Relaxed structures from a DFT study of HF adsorbed on Si-terminated tetragonal MoSi2(112) precovered with 14.5 F per nm²

They can include metastable forms and reference structures, such as a clean host or a free molecule. Learned potentials proposed many of the starting structures, and made any amorphous part.

A slab (F19HMo24Si60), relaxed in rev-vdW-DF2 with the first 48 atoms held:
104
Lattice="12.8556 0 0 -3.222 9.6417 0 0 0 25" pbc="T T F"
Si 3.178 3.18 6
Si 9.606 3.18 6
Si -0.039 6.394 6
Si 6.389 6.394 6
Si 3.172 9.608 6
Si 9.6 9.608 6
Si 5.609 2.397 6.673
Si 12.036 2.397 6.673
Si 2.392 5.611 6.673
Si 8.82 5.611 6.673
Si -0.825 8.825 6.673
Si 5.603 8.825 6.673
Mo 1.581 1.583 7.321
Mo 8.009 1.583 7.321
Mo 4.793 4.797 7.321
Mo 11.22 4.797 7.321
Mo 1.576 8.011 7.321
Mo 8.004 8.011 7.321
Si 3.982 0.769 7.968
Si 10.41 0.769 7.968
Si 0.765 3.983 7.968
Si 7.193 3.983 7.968
Si 3.977 7.197 7.968
Si 10.404 7.197 7.968
Si 3.196 3.199 8.641
Si 9.624 3.199 8.641
Si -0.02 6.413 8.641
Si 6.407 6.413 8.641
Si 3.191 9.627 8.641
Si 9.619 9.627 8.641
Mo 5.597 2.385 9.289
Mo 12.024 2.385 9.289
Mo 2.38 5.599 9.289
Mo 8.808 5.599 9.289
Mo -0.836 8.813 9.289
Mo 5.591 8.813 9.289
Si 1.57 1.571 9.937
Si 7.997 1.571 9.937
Si 4.781 4.785 9.937
Si 11.209 4.785 9.937
Si 1.564 7.999 9.937
Si 7.992 7.999 9.937
Si 4 0.787 10.609
Si 10.428 0.787 10.609
Si 0.784 4.001 10.609
Si 7.212 4.001 10.609
Si 3.995 7.215 10.609
Si 10.423 7.215 10.609
Mo 3.192 3.181 11.228
Mo 9.592 3.178 11.221
Mo 6.388 6.382 11.227
Mo 3.178 9.603 11.212
Mo 9.594 9.618 11.24
Mo -0.021 6.416 11.296
Si 5.562 2.35 11.896
Si 2.386 5.586 11.883
Si 5.596 8.735 11.938
Si 11.961 2.372 12.034
Si -0.882 8.826 12.029
Si 8.748 5.54 12.068
Si 7.997 1.566 12.384
Si 1.606 1.62 12.481
Si 4.83 4.764 12.471
Si 11.204 4.809 12.487
Si 8.02 8.027 12.457
Si 1.651 8.073 12.539
Mo 4.046 0.816 13.161
Mo 0.842 4.063 13.163
Mo 4.015 7.146 13.168
Mo 10.407 7.26 13.236
Mo 10.353 0.797 13.254
Mo 7.167 3.908 13.255
Si -0.252 6.206 13.889
Si 2.879 2.841 14.114
Si 2.904 9.294 14.307
Si 5.707 2.262 14.509
Si 2.486 5.607 14.47
Si 5.346 9.017 14.489
Si 8.784 9.067 14.475
Si 8.643 2.285 14.557
Si 5.604 5.761 14.55
F -0.004 2.96 14.948
F 9.537 6.101 15.034
F -0.054 9.55 15.034
Si 11.335 2.255 15.071
Si 8.161 5.168 15.109
F 0.607 7.056 15.057
Si -1.465 8.662 15.076
F 0.816 0.44 15.247
F 10.554 3.694 15.293
F 7.106 6.594 15.321
F 2.724 2.698 15.724
F 2.497 8.968 15.846
F 5.141 5.212 15.996
F 8.558 8.568 15.988
F 8.457 2.025 16.135
F 5.563 2.286 16.107
F 2.413 5.497 16.083
F 5.531 8.746 16.065
F 11.43 1.688 16.554
F 8.209 4.742 16.634
F -1.45 8.117 16.563
F -0.31 5.085 16.792
H 0.594 5.229 17.003

A slab (F19HMo24Si60), relaxed in rev-vdW-DF2 with the first 48 atoms held:
104
Lattice="12.8556 0 0 -3.222 9.6417 0 0 0 25" pbc="T T F"
Si 3.178 3.18 6
Si 9.606 3.18 6
Si -0.039 6.394 6
Si 6.389 6.394 6
Si 3.172 9.608 6
Si 9.6 9.608 6
Si 5.609 2.397 6.673
Si 12.036 2.397 6.673
Si 2.392 5.611 6.673
Si 8.82 5.611 6.673
Si -0.825 8.825 6.673
Si 5.603 8.825 6.673
Mo 1.581 1.583 7.321
Mo 8.009 1.583 7.321
Mo 4.793 4.797 7.321
Mo 11.22 4.797 7.321
Mo 1.576 8.011 7.321
Mo 8.004 8.011 7.321
Si 3.982 0.769 7.968
Si 10.41 0.769 7.968
Si 0.765 3.983 7.968
Si 7.193 3.983 7.968
Si 3.977 7.197 7.968
Si 10.404 7.197 7.968
Si 3.196 3.199 8.641
Si 9.624 3.199 8.641
Si -0.02 6.413 8.641
Si 6.407 6.413 8.641
Si 3.191 9.627 8.641
Si 9.619 9.627 8.641
Mo 5.597 2.385 9.289
Mo 12.024 2.385 9.289
Mo 2.38 5.599 9.289
Mo 8.808 5.599 9.289
Mo -0.836 8.813 9.289
Mo 5.591 8.813 9.289
Si 1.57 1.571 9.937
Si 7.997 1.571 9.937
Si 4.781 4.785 9.937
Si 11.209 4.785 9.937
Si 1.564 7.999 9.937
Si 7.992 7.999 9.937
Si 4 0.787 10.609
Si 10.428 0.787 10.609
Si 0.784 4.001 10.609
Si 7.212 4.001 10.609
Si 3.995 7.215 10.609
Si 10.423 7.215 10.609
Mo 3.192 3.182 11.227
Mo 9.592 3.178 11.221
Mo 6.388 6.382 11.227
Mo 3.177 9.603 11.212
Mo 9.594 9.618 11.239
Mo -0.021 6.416 11.296
Si 5.562 2.35 11.896
Si 2.386 5.587 11.883
Si 5.596 8.734 11.938
Si 11.961 2.372 12.034
Si -0.882 8.826 12.028
Si 8.748 5.54 12.068
Si 7.997 1.566 12.384
Si 1.607 1.621 12.481
Si 4.83 4.764 12.471
Si 11.204 4.809 12.486
Si 8.021 8.027 12.458
Si 1.65 8.073 12.54
Mo 4.046 0.816 13.161
Mo 0.841 4.063 13.163
Mo 4.016 7.145 13.168
Mo 10.407 7.26 13.236
Mo 10.352 0.797 13.254
Mo 7.166 3.907 13.255
Si -0.252 6.206 13.888
Si 2.88 2.843 14.114
Si 2.904 9.293 14.306
Si 5.706 2.263 14.508
Si 2.487 5.604 14.469
Si 5.345 9.017 14.488
Si 8.784 9.068 14.477
Si 8.642 2.285 14.557
Si 5.604 5.761 14.551
F -0.004 2.96 14.948
F 9.537 6.102 15.033
F -0.056 9.552 15.034
Si 11.334 2.255 15.071
Si 8.162 5.167 15.109
F 0.605 7.059 15.057
Si -1.464 8.659 15.075
F 0.812 0.438 15.244
F 10.555 3.694 15.293
F 7.106 6.593 15.321
F 2.721 2.696 15.724
F 2.498 8.968 15.845
F 5.141 5.213 15.998
F 8.557 8.567 15.988
F 8.457 2.025 16.135
F 5.562 2.286 16.107
F 2.41 5.498 16.082
F 5.531 8.745 16.064
F 11.43 1.689 16.554
F 8.21 4.742 16.635
F -1.451 8.119 16.564
F -0.305 5.084 16.787
H 0.599 5.233 16.994

A slab (F19HMo24Si60), relaxed in rev-vdW-DF2 with the first 48 atoms held:
104
Lattice="12.8556 0 0 -3.222 9.6417 0 0 0 25" pbc="T T F"
Si 3.178 3.18 6
Si 9.606 3.18 6
Si -0.039 6.394 6
Si 6.389 6.394 6
Si 3.172 9.608 6
Si 9.6 9.608 6
Si 5.609 2.397 6.673
Si 12.036 2.397 6.673
Si 2.392 5.611 6.673
Si 8.82 5.611 6.673
Si -0.825 8.825 6.673
Si 5.603 8.825 6.673
Mo 1.581 1.583 7.321
Mo 8.009 1.583 7.321
Mo 4.793 4.797 7.321
Mo 11.22 4.797 7.321
Mo 1.576 8.011 7.321
Mo 8.004 8.011 7.321
Si 3.982 0.769 7.968
Si 10.41 0.769 7.968
Si 0.765 3.983 7.968
Si 7.193 3.983 7.968
Si 3.977 7.197 7.968
Si 10.404 7.197 7.968
Si 3.196 3.199 8.641
Si 9.624 3.199 8.641
Si -0.02 6.413 8.641
Si 6.407 6.413 8.641
Si 3.191 9.627 8.641
Si 9.619 9.627 8.641
Mo 5.597 2.385 9.289
Mo 12.024 2.385 9.289
Mo 2.38 5.599 9.289
Mo 8.808 5.599 9.289
Mo -0.836 8.813 9.289
Mo 5.591 8.813 9.289
Si 1.57 1.571 9.937
Si 7.997 1.571 9.937
Si 4.781 4.785 9.937
Si 11.209 4.785 9.937
Si 1.564 7.999 9.937
Si 7.992 7.999 9.937
Si 4 0.787 10.609
Si 10.428 0.787 10.609
Si 0.784 4.001 10.609
Si 7.212 4.001 10.609
Si 3.995 7.215 10.609
Si 10.423 7.215 10.609
Mo 3.189 3.182 11.216
Mo 9.591 3.177 11.226
Mo 6.382 6.385 11.228
Mo 3.177 9.605 11.221
Mo 9.597 9.611 11.23
Mo -0.014 6.418 11.291
Si 5.578 2.333 11.899
Si 2.378 5.581 11.891
Si 5.592 8.752 11.905
Si 11.988 2.341 12.039
Si -0.899 8.859 12.029
Si 8.741 5.568 12.053
Si 7.999 1.578 12.423
Si 1.646 1.652 12.534
Si 4.806 4.761 12.473
Si 11.193 4.787 12.456
Si 1.613 8.044 12.494
Si 8.045 8.049 12.5
Mo 0.811 4.035 13.14
Mo 4.065 0.806 13.174
Mo 10.349 0.779 13.244
Mo 7.16 3.947 13.249
Mo -2.416 7.235 13.223
Mo 4.028 7.189 13.186
Si -0.238 6.122 13.831
Si 2.979 2.982 14.205
Si 2.769 9.151 14.28
Si 8.752 2.436 14.511
Si 5.49 2.533 14.507
Si 2.667 5.424 14.466
Si 5.525 8.861 14.473
Si 9.01 9.159 14.467
Si 5.604 5.768 14.562
F 0.606 0.574 14.946
F -0.11 3.052 14.955
F 9.569 6.074 15.022
F 3.082 0.006 15.059
Si 11.348 2.146 15.093
Si 8.155 5.203 15.102
Si -1.124 8.309 15.092
F 0.36 7.277 15.206
F 10.372 3.53 15.338
F 7.157 6.631 15.324
F 2.551 2.583 15.729
F 8.636 8.582 15.923
F 2.552 9.039 15.879
F 8.353 1.955 15.997
F 5.494 2.399 16.107
F 5.174 5.324 16.057
F 2.329 5.531 16.058
F 5.544 8.718 16.071
F 11.467 1.663 16.601
F 8.202 4.745 16.62
F -1.512 8.221 16.622
F -0.386 5.155 16.755
H 0.543 5.183 16.907

A slab (F19HMo24Si60), relaxed in rev-vdW-DF2 with the first 48 atoms held:
104
Lattice="12.8556 0 0 -3.222 9.6417 0 0 0 25" pbc="T T F"
Si 3.178 3.18 6
Si 9.606 3.18 6
Si -0.039 6.394 6
Si 6.389 6.394 6
Si 3.172 9.608 6
Si 9.6 9.608 6
Si 5.609 2.397 6.673
Si 12.036 2.397 6.673
Si 2.392 5.611 6.673
Si 8.82 5.611 6.673
Si -0.825 8.825 6.673
Si 5.603 8.825 6.673
Mo 1.581 1.583 7.321
Mo 8.009 1.583 7.321
Mo 4.793 4.797 7.321
Mo 11.22 4.797 7.321
Mo 1.576 8.011 7.321
Mo 8.004 8.011 7.321
Si 3.982 0.769 7.968
Si 10.41 0.769 7.968
Si 0.765 3.983 7.968
Si 7.193 3.983 7.968
Si 3.977 7.197 7.968
Si 10.404 7.197 7.968
Si 3.196 3.199 8.641
Si 9.624 3.199 8.641
Si -0.02 6.413 8.641
Si 6.407 6.413 8.641
Si 3.191 9.627 8.641
Si 9.619 9.627 8.641
Mo 5.597 2.385 9.289
Mo 12.024 2.385 9.289
Mo 2.38 5.599 9.289
Mo 8.808 5.599 9.289
Mo -0.836 8.813 9.289
Mo 5.591 8.813 9.289
Si 1.57 1.571 9.937
Si 7.997 1.571 9.937
Si 4.781 4.785 9.937
Si 11.209 4.785 9.937
Si 1.564 7.999 9.937
Si 7.992 7.999 9.937
Si 4 0.787 10.609
Si 10.428 0.787 10.609
Si 0.784 4.001 10.609
Si 7.212 4.001 10.609
Si 3.995 7.215 10.609
Si 10.423 7.215 10.609
Mo 3.19 3.182 11.23
Mo 9.592 3.176 11.225
Mo 6.389 6.381 11.225
Mo 3.178 9.604 11.211
Mo 9.594 9.616 11.241
Mo -0.023 6.417 11.297
Si 5.563 2.353 11.892
Si 2.384 5.585 11.893
Si 5.591 8.735 11.931
Si 11.964 2.37 12.037
Si -0.879 8.83 12.026
Si 8.752 5.538 12.063
Si 7.993 1.561 12.402
Si 8.016 8.012 12.441
Si 1.602 1.619 12.485
Si 4.825 4.769 12.469
Si 11.204 4.81 12.485
Si 1.654 8.075 12.534
Mo 4.05 0.821 13.16
Mo 0.837 4.063 13.168
Mo 4.015 7.149 13.165
Mo 10.41 7.273 13.244
Mo 10.359 0.788 13.25
Mo 7.168 3.914 13.252
Si -0.26 6.199 13.902
Si 2.866 2.84 14.12
Si 2.91 9.298 14.294
Si 5.704 2.277 14.502
Si 8.691 2.341 14.547
Si 2.462 5.637 14.497
Si 5.594 5.764 14.547
Si 5.352 9.018 14.48
Si 8.756 9.024 14.456
F -0.032 3.005 14.983
F 9.536 6.097 15.032
F 0.679 7.059 15.017
F -0.015 9.532 15.033
Si 11.352 2.207 15.072
Si 8.146 5.181 15.105
Si -1.467 8.714 15.059
F 0.893 0.484 15.319
F 10.477 3.611 15.293
F 7.112 6.609 15.319
F 2.739 2.7 15.729
F 2.516 8.985 15.838
F 5.158 5.215 15.999
F 8.587 8.567 15.992
F 8.446 2.018 16.105
F 5.572 2.289 16.101
F 2.453 5.495 16.089
F 5.534 8.754 16.058
F -0.847 5.448 16.528
F 11.445 1.662 16.562
F 8.203 4.751 16.632
F -1.408 8.107 16.55
H -0.977 6.297 16.918

A slab (F19HMo24Si60), relaxed in rev-vdW-DF2 with the first 48 atoms held:
104
Lattice="12.8556 0 0 -3.222 9.6417 0 0 0 25" pbc="T T F"
Si 3.178 3.18 6
Si 9.606 3.18 6
Si -0.039 6.394 6
Si 6.389 6.394 6
Si 3.172 9.608 6
Si 9.6 9.608 6
Si 5.609 2.397 6.673
Si 12.036 2.397 6.673
Si 2.392 5.611 6.673
Si 8.82 5.611 6.673
Si -0.825 8.825 6.673
Si 5.603 8.825 6.673
Mo 1.581 1.583 7.321
Mo 8.009 1.583 7.321
Mo 4.793 4.797 7.321
Mo 11.22 4.797 7.321
Mo 1.576 8.011 7.321
Mo 8.004 8.011 7.321
Si 3.982 0.769 7.968
Si 10.41 0.769 7.968
Si 0.765 3.983 7.968
Si 7.193 3.983 7.968
Si 3.977 7.197 7.968
Si 10.404 7.197 7.968
Si 3.196 3.199 8.641
Si 9.624 3.199 8.641
Si -0.02 6.413 8.641
Si 6.407 6.413 8.641
Si 3.191 9.627 8.641
Si 9.619 9.627 8.641
Mo 5.597 2.385 9.289
Mo 12.024 2.385 9.289
Mo 2.38 5.599 9.289
Mo 8.808 5.599 9.289
Mo -0.836 8.813 9.289
Mo 5.591 8.813 9.289
Si 1.57 1.571 9.937
Si 7.997 1.571 9.937
Si 4.781 4.785 9.937
Si 11.209 4.785 9.937
Si 1.564 7.999 9.937
Si 7.992 7.999 9.937
Si 4 0.787 10.609
Si 10.428 0.787 10.609
Si 0.784 4.001 10.609
Si 7.212 4.001 10.609
Si 3.995 7.215 10.609
Si 10.423 7.215 10.609
Mo 9.611 3.173 11.199
Mo 6.376 6.393 11.219
Mo 3.175 9.59 11.216
Mo 9.595 9.62 11.234
Mo 3.199 3.195 11.252
Mo -0.027 6.417 11.303
Si 2.421 5.578 11.829
Si 5.566 2.368 11.891
Si 5.592 8.722 11.95
Si 11.973 2.379 12.01
Si -0.894 8.828 12.039
Si 8.741 5.535 12.051
Si 8.006 1.566 12.376
Si 8 8.033 12.448
Si 1.602 1.625 12.487
Si 11.18 4.815 12.489
Si 4.914 4.83 12.646
Si 1.625 8.076 12.551
Mo 4.039 0.824 13.163
Mo 10.372 0.824 13.225
Mo 7.233 3.831 13.181
Mo 0.831 4.07 13.171
Mo 3.949 7.191 13.243
Mo 10.364 7.27 13.24
Si -0.317 6.22 13.889
Si 2.914 2.867 14.086
Si 2.376 5.624 14.275
Si 2.87 9.357 14.32
Si 5.272 9.229 14.44
Si 5.685 2.364 14.487
Si 8.706 2.372 14.523
Si 8.735 9.061 14.47
F 0.011 2.991 14.966
F 9.223 6.149 15.046
F -0.084 9.517 15.038
Si 11.347 2.269 15.057
Si 7.901 5.13 15.131
Si -1.517 8.666 15.092
F 0.431 6.928 15.211
F 0.794 0.448 15.288
F 10.591 3.727 15.313
Si 4.95 6.385 15.35
F 6.663 6.553 15.596
F 2.749 2.783 15.702
F 4.902 4.82 15.79
F 2.46 8.991 15.855
F 8.461 8.542 15.969
F 5.577 9.008 16.018
F 8.518 2.097 16.103
F 5.62 2.256 16.09
F 2.245 5.555 16.441
F 11.439 1.697 16.541
F -1.525 8.119 16.584
F 7.995 4.727 16.666
H 2.925 6.135 16.83
F 4.334 6.918 16.78
